Relaxed surfaces of Sr2ZnO2Mn2As2 (I4/mmm)

Miller indices refer to the conventional cell with roughly a = 4.1 Å, c = 18.6 Å. A slab's termination, or an adsorbate's site, needn't be the most stable one. Unless it was free, the lattice is the bulk crystal's, which may come from another functional.

A (105) slab (16 As, 16 Mn, 16 O, 16 Sr and 8 Zn atoms), relaxed in r2SCAN with the first 30 atoms held:
72
Lattice="8.1806 0 0 -2.0451 13.9768 0 0 0 26.5536" pbc="T T F"
As 0 2.218 11.475
As 4.09 2.218 11.475
Sr 0 13.573 11.661
Sr 4.09 13.573 11.661
O 0 10.984 11.883
Zn 2.045 10.984 11.883
O 4.09 10.984 11.883
Zn 6.135 10.984 11.883
Sr 0 8.396 12.104
Sr 4.09 8.396 12.104
As 2.045 5.774 12.29
As 6.135 5.774 12.29
Mn 2.045 3.248 12.58
Mn 6.135 3.248 12.58
O 2.045 9.488 13.277
O 6.135 9.488 13.277
Mn 0 1.751 13.974
Mn 4.09 1.751 13.974
As 2.045 13.202 14.263
As 6.135 13.202 14.263
Sr 0 10.58 14.449
Sr 4.09 10.58 14.449
O 0 7.992 14.671
Zn 2.045 7.992 14.671
O 4.09 7.992 14.671
Zn 6.135 7.992 14.671
Sr 0 5.403 14.893
Sr 4.09 5.403 14.893
As 2.045 2.781 15.079
As 6.135 2.781 15.079
O 0 1.556 8.012
Mn 4.1 7.645 8.538
Mn -0.008 7.698 8.563
As 4.095 5.144 8.652
As -0.003 5.226 8.679
Sr 1.905 2.538 8.797
Sr 6.28 2.542 8.8
O 2.254 0.04 9.148
Zn 0.003 0.068 9.084
O 5.925 0.051 9.152
Zn 4.089 0.011 9.319
As 2.059 8.816 9.353
As 6.123 8.837 9.388
Sr 0.021 11.34 9.368
Sr 4.071 11.338 9.369
Mn 2.056 6.235 9.731
Mn 6.126 6.24 9.745
O 6.134 12.51 10.255
O 2.045 12.337 10.478
Mn 0 4.77 11.17
Mn 4.091 4.756 11.156
Mn 2.045 0.229 15.384
Mn 6.134 0.243 15.398
O 6.136 6.639 16.076
O 2.046 6.466 16.299
Mn 2.055 12.736 16.809
Mn 6.125 12.741 16.823
Zn 6.136 4.989 17.235
Sr -0.021 7.636 17.186
Sr 4.109 7.638 17.185
As 2.057 10.139 17.166
As 6.122 10.16 17.201
O 4.301 4.948 17.401
O -0.209 4.959 17.406
Zn 2.042 4.931 17.469
Sr 0.14 2.461 17.757
Sr 3.946 2.457 17.754
As 0.003 13.75 17.875
As 4.085 13.832 17.902
Mn 0.008 11.278 17.99
Mn 4.081 11.331 18.015
O 2.045 3.443 18.542

A (105) slab (8 As, 8 Mn, 8 O, 8 Sr and 4 Zn atoms, net moment 0.3 μB), relaxed in r2SCAN with the first 15 atoms held:
36
Lattice="4.0903 0 0 -2.0451 13.9768 0 0 0 25.8565" pbc="T T F"
Sr 0 1.603 10.964
Zn 0 12.991 11.185
O 2.045 12.991 11.185
Sr 2.045 10.402 11.407
As 0 7.78 11.593
Mn 0 5.254 11.883
O 0 11.495 12.58
Mn 2.045 3.758 13.277
As 2.045 1.232 13.566
Sr 2.045 12.587 13.752
Zn 0 9.998 13.974
O 2.045 9.998 13.974
Sr 2.045 7.41 14.196
As 0 4.788 14.382
Mn 0 2.262 14.671
Mn 2.045 9.669 7.815
As 2.045 7.175 7.938
Sr 0 4.696 8.311
O 0 2.242 8.389
As 0 10.828 8.623
Zn 2.045 2.183 8.658
Sr 2.045 13.334 8.681
Mn 0 8.245 9.042
O 2.045 0.473 9.658
Mn 2.045 6.788 10.46
As 2.045 4.223 10.709
O 0 8.585 15.381
Mn 2.045 0.762 16.101
Sr 2.045 9.589 16.491
As 0 12.164 16.458
O 2.045 7.158 16.575
Zn 0 6.979 16.764
As 0 1.793 17.149
Mn 2.045 13.294 17.295
Sr 2.045 4.683 17.51
O 0 5.597 18.013

A (106) slab (18 As, 18 Mn, 18 O, 18 Sr and 9 Zn atoms, net moment 0.7 μB), relaxed in r2SCAN with the first 36 atoms held:
81
Lattice="4.0903 0 0 0 31.0715 0 0 0 29.2085" pbc="T T F"
O 2.045 5.844 12.717
Mn 0 13.611 12.717
As 0 16.153 12.656
Sr 2.045 18.781 12.706
Zn 0 21.379 12.717
O 2.045 21.379 12.717
Sr 2.045 23.977 12.728
Mn 0 29.147 12.717
As 0 26.606 12.779
As 2.045 30.073 13.91
Sr 0 1.63 13.96
O 0 4.228 13.971
Zn 2.045 4.228 13.971
Sr 0 6.826 13.983
As 2.045 9.454 14.033
Mn 2.045 11.996 13.971
O 0 19.764 13.971
Mn 2.045 27.532 13.971
O 2.045 2.613 15.226
Mn 0 10.381 15.226
As 0 12.922 15.164
Sr 2.045 15.551 15.214
Zn 0 18.149 15.226
O 2.045 18.149 15.226
Sr 2.045 20.747 15.237
Mn 0 25.916 15.226
As 0 23.375 15.287
As 2.045 26.843 16.419
O 0 0.998 16.48
Zn 2.045 0.998 16.48
Sr 0 3.596 16.491
As 2.045 6.224 16.541
Mn 2.045 8.765 16.48
O 0 16.533 16.48
Mn 2.045 24.301 16.48
Sr 0 29.471 16.469
As 0 2.333 7.823
Mn 0 4.771 7.876
As 2.045 5.765 8.83
Mn 2.045 3.15 8.951
Sr 0 8.303 9.041
As 2.045 16.122 9.088
Mn 2.045 18.571 9.128
O 0 10.731 9.195
Zn 2.045 11.005 9.472
Mn 0 1.428 10.108
As 0 19.585 10.078
Mn 0 16.964 10.202
Sr 2.045 22.095 10.246
O 2.045 9.123 10.296
O 2.045 24.576 10.332
As 0 30.048 10.411
Zn 0 24.854 10.596
As 2.045 2.288 11.377
Sr 0 4.893 11.431
Zn 2.045 7.425 11.409
Mn 2.045 15.233 11.417
O 0 7.485 11.5
As 2.045 12.692 11.546
O 0 23.005 11.488
Mn 2.045 30.846 11.468
Sr 0 10.082 11.621
Mn 0 7.21 17.54
Zn 0 14.754 17.52
Sr 2.045 12.142 17.589
Sr 2.045 17.589 17.639
As 0 9.689 17.679
O 2.045 14.956 17.751
Mn 0 22.639 17.751
As 0 20.055 17.921
O 2.045 30.52 17.862
Mn 2.045 21.105 18.847
Zn 2.045 28.611 18.785
As 2.045 23.585 18.93
Sr 0 26.036 18.863
Sr 0 0.292 18.966
O 0 28.822 18.958
O 0 13.405 19.072
Sr 2.045 14.308 20.011
O 2.045 27.298 20.332
Sr 0 28.228 21.285

A (107) slab (10 As, 10 Mn, 10 O, 10 Sr and 5 Zn atoms, net moment 0.4 μB), relaxed in r2SCAN with the first 18 atoms held:
45
Lattice="4.0903 0 0 -2.0451 17.1969 0 0 0 26.4897" pbc="T T F"
O 2.045 1.874 11.3
Mn 0 9.621 11.867
As 0 12.161 11.991
Sr 2.045 14.778 12.233
O 0 0.172 12.433
Zn 2.045 0.172 12.433
Sr 0 2.762 12.634
As 2.045 5.379 12.876
Mn 2.045 7.919 13
O 0 15.666 13.566
Mn 0 6.216 14.133
As 0 8.755 14.257
Sr 2.045 11.373 14.499
Zn 0 13.963 14.7
O 2.045 13.963 14.7
Sr 2.045 16.554 14.9
As 2.045 1.974 15.142
Mn 2.045 4.514 15.266
Sr 0 4.727 7.859
O 0 7.26 8.042
Sr 0 9.707 8.244
As 2.045 12.175 8.289
Zn 2.045 7.253 8.404
Mn 2.045 14.661 8.572
O 2.045 5.377 9.067
Mn 0 13.051 9.55
As 0 15.647 9.571
Sr 0 0.932 10.043
O 0 3.596 10.059
Zn 2.045 3.718 10.394
Sr 0 6.265 10.644
As 2.045 8.831 10.566
Mn 2.045 11.394 10.714
O 0 12.319 15.844
Mn 0 2.849 16.408
As 0 5.364 16.456
O 2.045 10.698 16.786
Zn 0 10.496 16.953
Sr 2.045 13.11 17.113
Sr 2.045 8.115 17.388
Mn 2.045 1.032 17.515
As 0 15.626 17.485
O 0 8.952 17.995
Mn 2.045 16.546 18.496
As 0 1.791 18.66

A (112) slab (8 As, 8 Mn, 8 O, 8 Sr and 4 Zn atoms, net moment 1.9 μB), relaxed in r2SCAN with the first 15 atoms held:
36
Lattice="5.7845 0 0 0 9.9574 0 0 0 26.0316" pbc="T T F"
Sr 0 5.904 10.947
Mn 1.446 2.458 11.413
Mn 4.338 2.458 11.413
Zn 2.892 7.437 11.413
Sr 0 8.97 11.878
As 2.892 0.593 12.358
O 1.446 7.017 12.796
O 4.338 7.017 12.796
As 0 3.484 13.235
Sr 2.892 5.064 13.715
Mn 1.446 1.618 14.18
Mn 4.338 1.618 14.18
Zn 0 6.597 14.18
Sr 2.892 8.13 14.646
As 0 9.71 15.125
As 0.001 5.282 7.683
Sr 2.879 6.525 8.258
Zn 5.765 7.94 8.583
Mn 1.372 3.473 8.678
Mn 4.429 3.463 8.66
Sr 2.894 9.887 9.337
As 0 1.507 9.458
O 1.491 7.901 9.898
O 4.27 7.878 9.919
As 2.898 4.33 10.447
O 1.519 6.162 15.354
O 4.255 6.166 15.386
As 2.896 2.568 16.023
Sr 0.041 4.689 16.719
Mn 1.545 0.646 16.875
Mn 4.311 0.671 16.896
Zn 2.939 6.057 17.036
As 2.863 9.103 18.147
O 4.401 5.821 18.183
O 1.461 5.898 18.16
Sr 5.777 7.472 18.83
